Relaxed surfaces of P4Li24Zn7Be (P3m1)

Miller indices refer to the conventional cell with roughly a = 8.5 Å, c = 7.9 Å. A slab's termination, or an adsorbate's site, needn't be the most stable one. Unless it was free, the lattice is the bulk crystal's, which may come from another functional.

A (0001) slab (2 Be, 48 Li, 8 P and 14 Zn atoms), relaxed in r2SCAN with the first 35 atoms held:
72
Lattice="8.477 0 0 -4.2385 7.3413 0 0 0 29.9132" pbc="T T F"
Li 4.239 2.447 11.837
Li 0 2.438 11.902
Li -2.127 6.122 11.902
Li 2.127 6.122 11.902
Li 2.128 1.229 12.476
Li 6.349 1.229 12.476
Li 0 4.894 12.459
Li 4.239 4.884 12.476
P 0 0 13.429
P -2.117 3.672 13.419
P 2.117 3.672 13.419
P 0 7.338 13.419
Li 4.239 2.447 14.335
Li 0 2.451 14.381
Li -2.116 6.116 14.381
Li 2.116 6.116 14.381
Li 2.126 1.228 14.957
Li 6.351 1.228 14.957
Li 0 4.894 15.002
Li 4.239 4.886 14.957
Li 0 0 16.092
Li -2.111 3.676 16.055
Li 2.111 3.676 16.055
Li 0 7.331 16.055
Zn 4.239 2.447 17.151
Zn 0 2.555 17.207
Zn -2.026 6.064 17.207
Zn 2.026 6.064 17.207
Be 0 4.894 17.534
Zn 2.103 1.214 17.59
Zn 6.374 1.214 17.59
Zn 4.239 4.913 17.59
Li -2.076 3.695 18.696
Li 2.076 3.695 18.696
Li 0 7.292 18.696
Li 2.039 1.177 7.243
Li -0.074 4.852 7.325
Li 6.11 3.528 8.1
Li 4.452 0.107 8.234
Li 2.318 3.802 8.234
Li 3.985 7.195 8.153
Zn 0.023 2.576 9.159
Zn -1.997 6.073 9.159
Zn 4.195 2.422 9.34
Zn 2.004 6.051 9.405
Zn 6.391 1.232 9.641
Zn 4.263 4.919 9.641
Zn 2.076 1.198 9.723
Be 0.005 4.897 9.681
Li -2.053 3.709 10.724
Li 0 0 10.769
Li 2.063 3.683 10.807
Li -0.018 7.286 10.807
Li 4.199 7.319 18.664
Li 3.449 1.991 19.833
Li 2.244 6.19 19.892
Li 0.353 2.126 20.002
Li -2.221 6.584 20.002
Li 6.158 1.472 20.189
Li 4.354 4.597 20.189
Li -0.056 4.862 20.366
P 4.28 0.073 21.364
P 2.203 3.67 21.364
P 4.137 7.283 21.411
P 6.351 3.667 21.611
Li 2.001 1.155 21.913
Li 4.265 2.462 22.163
Li 1.812 5.94 22.254
Li 6.558 1.216 22.476
Li 0.091 3.12 22.454
Li 4.333 5.071 22.476
Li -1.491 5.86 22.454

A (0001) slab (2 Be, 48 Li, 8 P and 14 Zn atoms), relaxed in r2SCAN with the first 36 atoms held:
72
Lattice="8.477 0 0 -4.2385 7.3413 0 0 0 29.9587" pbc="T T F"
Li 4.239 2.447 11.837
Li 0 2.438 11.902
Li -2.127 6.122 11.902
Li 2.127 6.122 11.902
Li 2.128 1.229 12.476
Li 6.349 1.229 12.476
Li 0 4.894 12.459
Li 4.239 4.884 12.476
P 0 0 13.429
P -2.117 3.672 13.419
P 2.117 3.672 13.419
P 0 7.338 13.419
Li 4.239 2.447 14.335
Li 0 2.451 14.381
Li -2.116 6.116 14.381
Li 2.116 6.116 14.381
Li 2.126 1.228 14.957
Li 6.351 1.228 14.957
Li 0 4.894 15.002
Li 4.239 4.886 14.957
Li 0 0 16.092
Li -2.111 3.676 16.055
Li 2.111 3.676 16.055
Li 0 7.331 16.055
Zn 4.239 2.447 17.151
Zn 0 2.555 17.207
Zn -2.026 6.064 17.207
Zn 2.026 6.064 17.207
Be 0 4.894 17.534
Zn 2.103 1.214 17.59
Zn 6.374 1.214 17.59
Zn 4.239 4.913 17.59
Li 0 0 18.721
Li -2.076 3.695 18.696
Li 2.076 3.695 18.696
Li 0 7.292 18.696
Li 2.233 1.201 7.231
Li 4.315 4.806 7.231
Li -1.818 3.561 8.093
Li 0.246 7.135 8.093
Li 1.855 3.823 8.207
Li 8.286 0.11 8.276
Zn 4.21 2.463 9.048
Zn -2.028 6.065 9.159
Zn 0.031 2.524 9.417
Zn 2.068 6.053 9.417
Zn 6.336 1.236 9.628
Be 0.002 4.893 9.623
Zn 2.118 1.2 9.713
Zn 4.258 4.907 9.713
Li -2.087 3.706 10.727
Li -0.014 7.296 10.727
Li 0 0 10.832
Li 2.097 3.684 10.8
Li 4.118 2.517 19.772
Li -2.213 6.172 19.843
Li 0.105 2.366 19.857
Li 2.242 6.068 19.857
Li 0.004 4.892 20.116
Li 6.323 1.244 20.214
Li 2.182 1.189 20.861
Li 4.3 4.857 20.861
P 8.419 0.033 21.318
P 2.063 3.703 21.294
P -2.031 3.621 21.478
P 0.087 7.29 21.478
Li 0.233 2.321 22.284
Li 4.054 2.554 22.341
Li 2.344 5.979 22.284
Li -0.02 4.906 22.411
Li -2.313 6.23 22.389
Li 6.345 1.231 22.487

A (02-21) slab (4 Be, 96 Li, 16 P and 28 Zn atoms), relaxed in r2SCAN with the first 56 atoms held:
144
Lattice="8.477 0 0 -4.2385 17.4705 0 0 0 27.2216" pbc="T T F"
Li 2.116 5.491 11.235
Li 6.361 5.491 11.235
Li 0 14.224 11.24
Li 4.239 14.184 11.217
Zn 2.136 0.185 11.466
Zn 6.341 0.185 11.466
Be 0 8.866 11.451
Zn 4.239 8.908 11.492
P 0 4.105 11.94
P 4.239 4.112 11.947
P -2.117 12.838 11.944
P 2.117 12.838 11.944
Zn 2.026 8.077 12.375
Zn 6.451 8.077 12.375
Zn 4.239 16.739 12.401
Zn 0 16.744 12.522
Li 0 11.453 12.649
Li 4.239 11.473 12.648
Li 2.111 2.731 12.661
Li 6.366 2.731 12.661
Li 0 6.5 13.042
Li 4.239 6.529 13.066
Li -2.111 15.229 13.055
Li 2.111 15.229 13.055
Li 0 1.639 13.499
Li 4.239 1.702 13.518
Li -2.127 10.431 13.53
Li 2.127 10.431 13.53
Li 2.112 4.982 13.703
Li 6.365 4.982 13.703
Li 4.239 13.723 13.692
Li 0 13.761 13.718
Li 0 8.912 14.115
Li 2.162 0.146 14.183
Li 6.315 0.146 14.183
Li 4.239 8.914 14.171
Li 0 3.906 14.548
Li 4.239 3.947 14.571
Li -2.116 12.684 14.566
Li 2.116 12.684 14.566
Zn 2.136 7.378 14.797
Zn 6.341 7.378 14.797
Be 0 16.058 14.782
Zn 4.239 16.101 14.823
P 2.122 2.56 15.275
P 6.355 2.56 15.275
P 0 11.297 15.271
P 4.239 11.305 15.278
Zn 0 6.461 15.731
Zn -2.026 15.27 15.706
Zn 2.026 15.27 15.706
Zn 4.239 6.467 15.853
Li 0 1.195 15.979
Li 4.239 1.175 15.98
Li -2.111 9.924 15.992
Li 2.111 9.924 15.992
Li 0 5.389 7.326
Li -2.116 14.432 7.325
Li 2.116 14.432 7.325
Li 1.88 3.086 7.4
Li 6.597 3.086 7.4
Li -1.613 7.959 7.44
Li 1.613 7.959 7.44
Li 4.239 16.73 7.448
Li 0 12.011 7.513
Li 4.239 12.039 7.496
Li 0 16.68 7.484
Li 4.239 4.475 7.848
Li 4.239 7.102 7.863
Be 0 1.624 8.35
Zn 4.239 1.765 8.271
Zn -2.098 10.475 8.273
Zn 2.098 10.475 8.273
P 2.132 5.656 8.527
P 6.345 5.656 8.527
P 0 14.361 8.621
P 4.239 14.372 8.603
Zn 2.048 0.831 8.95
Zn 6.429 0.831 8.95
Zn 4.239 9.532 8.948
Zn 0 9.496 9.157
Li -2.13 12.988 9.357
Li 2.13 12.988 9.357
Li 0 4.105 9.452
Li 0 6.688 9.825
Li 2.268 7.987 9.84
Li 6.209 7.987 9.84
Li -2.12 15.442 9.838
Li 2.12 15.442 9.838
Li 2.592 3.415 9.935
Li 5.885 3.415 9.935
Li 4.239 16.849 9.879
Li 0 16.863 9.917
Li 4.239 5.975 10.112
Li 4.239 11.904 10.197
Li 0 11.992 10.193
Li 4.239 1.693 10.945
Li 0 1.826 10.85
Li -2.063 10.423 10.906
Li 2.063 10.423 10.906
Li 2.128 4.939 16.316
Li 6.349 4.939 16.316
Li 4.239 13.614 16.346
Li 0 13.733 16.291
Li 0 3.437 16.995
Li 4.239 3.474 17.047
Li 0 9.36 17.075
Li 2.107 0.023 17.292
Li 6.37 0.023 17.292
Li -1.626 11.979 17.299
Li 1.626 11.979 17.299
Li 4.239 16.033 17.334
Li 0 16.077 17.293
Li 1.981 7.38 17.38
Li 6.496 7.38 17.38
Li 4.239 8.676 17.49
Li 4.239 11.244 17.74
Li 2.116 2.445 17.891
Li 6.361 2.445 17.891
Zn 0 5.788 18.243
Be 4.239 5.85 18.159
Zn -2.104 14.636 18.242
Zn 2.104 14.636 18.242
P 0 1.052 18.592
P 4.239 1.057 18.593
P -2.11 9.722 18.694
P 2.11 9.722 18.694
Zn 2.231 5.004 18.882
Zn 6.246 5.004 18.882
Zn 0 13.592 18.979
Zn 4.239 13.666 19.003
Li 0 8.223 19.343
Li 0 10.851 19.35
Li 0 3.418 19.69
Li 4.239 3.406 19.707
Li 0 16.168 19.735
Li 2.123 0.849 19.845
Li 6.354 0.849 19.845
Li 2.681 7.452 19.77
Li 5.796 7.452 19.77
Li 4.239 16.194 19.766
Li 4.239 10.116 19.919
Li -2.252 12.247 19.873
Li 2.252 12.247 19.873

A (10-10) slab (2 Be, 48 Li, 8 P and 14 Zn atoms), relaxed in r2SCAN with the first 30 atoms held:
72
Lattice="7.9266 0 0 0 8.477 0 0 0 28.7571" pbc="T T F"
Li 2.631 2.111 11.924
Li 5.272 2.076 11.905
P 7.922 2.117 11.928
Li 2.631 6.366 11.924
Li 5.272 6.401 11.905
P 7.922 6.36 11.928
Zn 3.783 0 13.045
Li 0.957 0 13.149
Li 6.404 0 13.162
Li 0.911 4.239 13.153
Zn 3.726 4.239 13.153
Li 6.339 4.239 13.153
Li 1.532 2.126 14.372
Zn 4.165 2.103 14.386
Li 6.979 2.128 14.371
Li 6.979 6.349 14.371
Li 1.532 6.351 14.372
Zn 4.165 6.374 14.386
P 0.005 0 15.6
Li 2.668 0 15.6
Li 5.297 0 15.6
Li 2.631 4.239 15.61
Li 5.272 4.239 15.649
P 7.922 4.239 15.603
Li 0.957 2.122 16.825
Li 6.404 2.111 16.819
Li 0.957 6.355 16.825
Li 6.404 6.366 16.819
Zn 3.783 2.213 16.877
Zn 3.783 6.264 16.877
Li 7.013 2.101 6.971
Li 0.046 6.357 7.073
Zn 4.17 2.122 7.28
Li 2.595 4.52 8.114
Li 2.577 8.213 8.108
Li 1.399 2.117 8.197
Li 5.491 4.29 8.248
P 0.047 4.237 8.325
Li 5.476 8.439 8.295
P 0.036 8.47 8.33
Li 6.707 6.352 9.405
Li 6.973 2.123 9.519
Zn 3.994 6.446 9.518
Zn 3.837 1.988 9.621
Li 1.178 6.351 9.626
Li 1.432 0.402 10.467
Li 1.412 3.785 10.454
Zn 4.11 4.261 10.639
Li 6.946 4.308 10.748
Be 4.066 8.431 10.681
Li 6.904 8.412 10.737
Li 1.353 4.214 17.927
Li 6.963 0.025 18.049
Be 3.992 4.241 18.031
Zn 4.079 0.025 18.065
Li 6.775 4.21 18.251
Li 1.368 0.004 18.732
Li 2.569 6.253 19.129
P 7.917 2.147 19.209
Li 2.648 2.219 19.186
Li 5.245 6.363 19.151
P 7.86 6.299 19.289
Li 5.363 2.162 19.442
Zn 3.784 4.247 20.349
Li 1.058 4.17 20.355
Zn 3.637 0.048 20.534
Li 6.49 8.226 20.602
Li 6.363 4.814 20.916
Li 1.259 1.445 21.199
Li 1.417 6.847 21.306
Zn 4.101 6.349 21.554
Li 4.079 2.257 22.114

A (20-21) slab (4 Be, 96 Li, 16 P and 28 Zn atoms), relaxed in r2SCAN with the first 56 atoms held:
144
Lattice="8.477 0 0 4.2385 17.4705 0 0 0 27.0827" pbc="T T F"
Zn 4.239 8.614 11.148
Zn 8.477 8.518 11.222
Zn 6.264 17.281 11.295
Zn 10.69 17.281 11.295
Li 2.112 6.014 11.407
Li 6.365 6.014 11.407
Li 8.477 14.744 11.418
Li 4.239 14.789 11.43
P 4.239 4.112 11.879
P 8.477 4.102 11.878
P 6.355 12.839 11.873
P 10.599 12.839 11.873
Li 2.127 2.214 12.343
Li 6.35 2.214 12.343
Li 8.477 10.889 12.32
Li 4.239 10.944 12.356
Zn 2.136 8.398 12.526
Zn 6.341 8.398 12.526
Be 4.239 17.087 12.494
Zn 8.477 17.145 12.5
Li 4.239 6.529 12.998
Li 8.477 6.491 12.992
Li 6.349 15.233 12.978
Li 10.605 15.233 12.978
Li 2.116 4.461 13.391
Li 6.361 4.461 13.391
Li 4.239 13.199 13.386
Li 8.477 13.155 13.37
Li 4.239 2.215 13.708
Li 8.477 2.203 13.692
Li 6.366 10.957 13.695
Li 10.588 10.957 13.695
Li 2.076 0.167 14.07
Li 6.401 0.167 14.07
Li 4.239 8.914 14.103
Li 8.477 8.871 14.137
Zn 4.239 15.807 14.479
Zn 2.026 7.003 14.626
Zn 6.451 7.003 14.626
Zn 8.477 15.71 14.553
Li 4.239 4.467 14.749
Li 6.365 13.207 14.738
Li 10.589 13.207 14.738
Li 8.477 4.511 14.761
P 2.117 2.562 15.204
P 6.36 2.562 15.204
P 4.239 11.305 15.21
P 8.477 11.295 15.208
Li 4.239 0.611 15.651
Li 8.477 0.666 15.687
Li 6.35 9.407 15.674
Li 10.604 9.407 15.674
Be 8.477 6.809 15.825
Zn 4.239 6.867 15.831
Zn 6.341 15.591 15.856
Zn 10.613 15.591 15.856
Li 2.113 0.823 6.434
Li 6.364 0.823 6.434
Li 4.239 9.495 6.539
Li 8.477 9.583 6.521
Li 2.134 3.489 7.395
Li 6.343 3.489 7.395
Li 4.239 12.178 7.471
Li 8.477 12.218 7.454
Li 4.239 6.563 7.705
Li 8.477 6.605 7.707
Li 6.358 15.335 7.702
Li 10.596 15.335 7.702
Zn 4.239 1.571 7.885
Zn 8.477 1.565 7.904
Zn 6.266 10.283 8.022
Zn 10.688 10.283 8.022
P 2.12 5.557 8.704
P 6.357 5.557 8.704
P 4.239 14.293 8.708
P 8.477 14.305 8.722
Li 8.477 4.041 8.938
Li 4.239 4.042 8.976
Li 6.365 12.799 8.989
Li 10.589 12.799 8.989
Zn 2.124 1.084 9.069
Zn 6.353 1.084 9.069
Be 4.239 9.834 9.061
Zn 8.477 9.877 9.079
Li 2.144 7.96 9.347
Li 6.333 7.96 9.347
Li 4.239 16.69 9.362
Li 8.477 16.698 9.389
Li 8.477 6.075 10.138
Li 6.354 14.847 10.15
Li 10.6 14.847 10.15
Li 4.239 6.1 10.152
Li 2.108 3.718 10.361
Li 6.369 3.718 10.361
Li 4.239 12.452 10.367
Li 8.477 12.461 10.383
Li 4.239 1.699 10.731
Li 6.325 10.443 10.724
Li 10.629 10.443 10.724
Li 8.477 1.675 10.756
Li 4.239 13.754 16.343
Li 2.112 4.953 16.351
Li 6.365 4.953 16.351
Li 8.477 13.669 16.354
Li 4.239 2.923 16.712
Li 8.477 2.951 16.716
Li 2.127 0.575 16.94
Li 6.35 0.575 16.94
Li 6.102 11.713 16.86
Li 10.852 11.713 16.86
Li 8.477 9.145 16.957
Li 4.239 9.528 16.989
Li 2.064 7.424 17.633
Li 6.413 7.424 17.633
Li 4.239 16.169 17.737
Li 8.477 11.339 17.794
Li 8.477 16.157 17.781
Zn 8.477 5.624 17.912
Zn 4.239 5.562 18.03
Li 2.121 2.617 18.127
Li 6.356 2.617 18.127
Zn 6.446 14.289 18.05
Zn 10.508 14.289 18.05
P 4.239 1.09 18.374
P 8.477 1.109 18.381
P 6.351 9.795 18.422
P 10.603 9.795 18.422
Li 4.239 11.054 18.993
Be 8.477 13.825 19.001
Zn 4.239 13.775 19.119
Zn 2.107 5.11 19.158
Zn 6.371 5.11 19.158
Li 4.239 8.332 19.177
Li 2.114 0.067 19.387
Li 6.363 0.067 19.387
Li 8.477 8.908 19.441
Li 6.7 11.911 19.635
Li 10.254 11.911 19.635
Li 4.239 3.139 19.672
Li 8.477 3.208 19.671
Li 8.477 5.882 20.578
Li 6.531 14.516 20.6
Li 10.423 14.516 20.6
Li 4.239 5.708 20.705
